Relaxed structures: Ni(001) on NaTaO3(010) (orthorhombic perovskite structure)

The metal film is strained to fit the substrate, and the learned potential PET-MAD placed it. DFT then relaxed the substrate's upper half and the film's two nearest planes, with the rest of the film rigid.

The substrate's slab alone (16 Na, 48 O and 16 Ta atoms), relaxed in r2SCAN+rVV10:
80
Lattice="5.4348 5.5038 0 -5.4348 5.5038 0 0 0 33.2565" pbc="T T F"
Na -1.484 3.98 5.5
Na -1.484 9.484 5.5
O 0.295 2.871 5.948
O -3.243 5.152 5.887
O 2.192 5.152 5.887
O 0.295 8.375 5.948
Na -1.618 6.709 6.636
Na 3.817 6.709 6.636
Ta 1.242 4.029 6.962
Ta 1.242 9.533 6.962
O -2.585 2.97 7.484
O 2.85 2.97 7.484
O -0.201 5.275 7.498
O -0.201 10.779 7.498
O 1.143 3.884 9.1
O 1.143 9.388 9.1
O -3.809 6.637 9.268
O 1.625 6.637 9.268
Ta 0.058 0.085 9.435
Ta 0.058 5.589 9.435
Ta -2.64 2.81 9.454
Ta -2.64 8.314 9.454
O -1.131 1.579 9.598
O -1.131 7.083 9.598
O -1.525 4.309 9.819
O 3.91 4.309 9.819
O 2.32 2.685 11.369
Na -0.018 2.945 11.358
O -5.033 5.394 11.372
O 0.402 5.394 11.372
Na -2.691 5.666 11.366
Na 2.743 5.666 11.366
O 2.32 8.188 11.369
Na -0.018 8.449 11.358
O -1.141 1.59 13.015
O -1.576 4.342 13.015
O 3.858 4.342 13.015
O -1.141 7.094 13.015
Ta 0 0 13.305
Ta -2.717 2.752 13.305
Ta 2.717 2.752 13.305
Ta 0 5.504 13.305
O 1.137 3.908 13.578
O -3.856 6.663 13.619
O 1.579 6.663 13.618
O 1.138 9.412 13.578
Na 0.026 2.594 15.24
O -2.314 2.872 15.237
O -0.399 5.563 15.239
O 5.033 5.558 15.239
Na 0.022 8.099 15.24
O -2.32 8.376 15.237
Na -2.734 5.311 15.253
Na 2.699 5.312 15.251
O 1.192 3.949 16.792
O 1.194 9.452 16.788
O -3.855 6.677 17.006
O 1.584 6.679 17.007
Ta -5.362 5.447 17.154
Ta 0.073 5.454 17.155
Ta -2.672 8.174 17.172
Ta 2.771 8.174 17.172
O -1.099 1.613 17.335
O -1.104 7.117 17.332
O -1.57 4.37 17.514
O 3.863 4.363 17.517
O -2.915 2.98 19.112
O 2.517 2.971 19.117
O 0.141 5.286 19.125
O 0.142 10.779 19.123
Ta -1.459 4.22 19.645
Ta 3.982 4.201 19.647
Na 1.146 1.5 20.003
Na 1.174 6.993 20.009
O -0.518 3.08 20.711
O -2.408 5.374 20.664
O 3.041 5.353 20.677
O -0.505 8.566 20.707
Na 1.272 4.211 21.08
Na 1.265 9.724 21.078

The substrate's slab alone (16 Na, 48 O and 16 Ta atoms), relaxed in r2SCAN+rVV10:
80
Lattice="5.4348 5.5038 0 -5.4348 5.5038 0 0 0 33.2565" pbc="T T F"
Na -1.484 3.98 5.5
Na -1.484 9.484 5.5
O 0.295 2.871 5.948
O -3.243 5.152 5.887
O 2.192 5.152 5.887
O 0.295 8.375 5.948
Na -1.618 6.709 6.636
Na 3.817 6.709 6.636
Ta 1.242 4.029 6.962
Ta 1.242 9.533 6.962
O -2.585 2.97 7.484
O 2.85 2.97 7.484
O -0.201 5.275 7.498
O -0.201 10.779 7.498
O 1.143 3.884 9.1
O 1.143 9.388 9.1
O -3.809 6.637 9.268
O 1.625 6.637 9.268
Ta 0.058 0.085 9.435
Ta 0.058 5.589 9.435
Ta -2.64 2.81 9.454
Ta -2.64 8.314 9.454
O -1.131 1.579 9.598
O -1.131 7.083 9.598
O -1.525 4.309 9.819
O 3.91 4.309 9.819
O 2.32 2.685 11.369
Na -0.018 2.945 11.358
O -5.033 5.394 11.372
O 0.402 5.394 11.372
Na -2.691 5.666 11.366
Na 2.743 5.666 11.366
O 2.32 8.188 11.369
Na -0.018 8.449 11.358
O -1.141 1.59 13.015
O -1.576 4.342 13.015
O 3.858 4.342 13.015
O -1.141 7.094 13.015
Ta 0 0 13.305
Ta -2.717 2.752 13.305
Ta 2.717 2.752 13.305
Ta 0 5.504 13.305
O 1.136 3.907 13.576
O -3.855 6.663 13.619
O 1.58 6.663 13.619
O 1.136 9.411 13.576
Na 0.026 2.592 15.24
O -2.318 2.873 15.237
O -0.4 5.564 15.239
O 5.035 5.564 15.239
Na 0.026 8.096 15.24
O -2.318 8.377 15.237
Na -2.734 5.311 15.255
Na 2.701 5.311 15.255
O 1.189 3.949 16.792
O 1.189 9.453 16.792
O -3.851 6.68 17.01
O 1.583 6.68 17.01
Ta -5.359 5.447 17.156
Ta 0.076 5.447 17.156
Ta -2.66 8.173 17.174
Ta 2.775 8.173 17.174
O -1.093 1.623 17.334
O -1.093 7.126 17.334
O -1.579 4.377 17.511
O 3.856 4.377 17.511
O -2.918 2.98 19.11
O 2.517 2.98 19.11
O 0.124 5.295 19.126
O 0.124 10.799 19.126
Ta -1.483 4.235 19.648
Ta 3.952 4.235 19.648
Na 1.088 1.558 19.97
Na 1.088 7.062 19.97
O -0.531 3.116 20.726
O -2.435 5.391 20.659
O 3 5.391 20.659
O -0.531 8.62 20.726
Na -4.212 4.291 21.133
Na 1.223 4.291 21.133

The strained film alone (36 Ni atoms), relaxed in r2SCAN+rVV10:
36
Lattice="5.4348 5.5038 0 -5.4348 5.5038 0 0 0 33.2565" pbc="T T F"
Ni 1.273 2.163 23.651
Ni -0.539 3.998 23.651
Ni 3.084 3.998 23.651
Ni -2.35 5.832 23.651
Ni 1.273 5.832 23.651
Ni 4.896 5.833 23.651
Ni -0.539 7.667 23.651
Ni 3.084 7.667 23.651
Ni 1.273 9.502 23.651
Ni -0.539 2.163 25.196
Ni -2.351 3.998 25.196
Ni 1.272 3.998 25.196
Ni -4.162 5.832 25.196
Ni -0.539 5.832 25.196
Ni 3.084 5.832 25.196
Ni -2.351 7.667 25.196
Ni 1.272 7.667 25.196
Ni -0.539 9.501 25.196
Ni 1.271 2.161 26.853
Ni -0.541 3.996 26.853
Ni 3.083 3.996 26.853
Ni -2.352 5.83 26.853
Ni 1.271 5.83 26.853
Ni 4.894 5.83 26.853
Ni -0.541 7.665 26.853
Ni 3.082 7.665 26.853
Ni 1.271 9.5 26.853
Ni -0.541 2.161 28.586
Ni -2.352 3.996 28.586
Ni 1.271 3.996 28.586
Ni -4.164 5.831 28.586
Ni -0.541 5.831 28.586
Ni 3.082 5.831 28.586
Ni -2.352 7.665 28.586
Ni 1.271 7.665 28.586
Ni -0.541 9.5 28.586
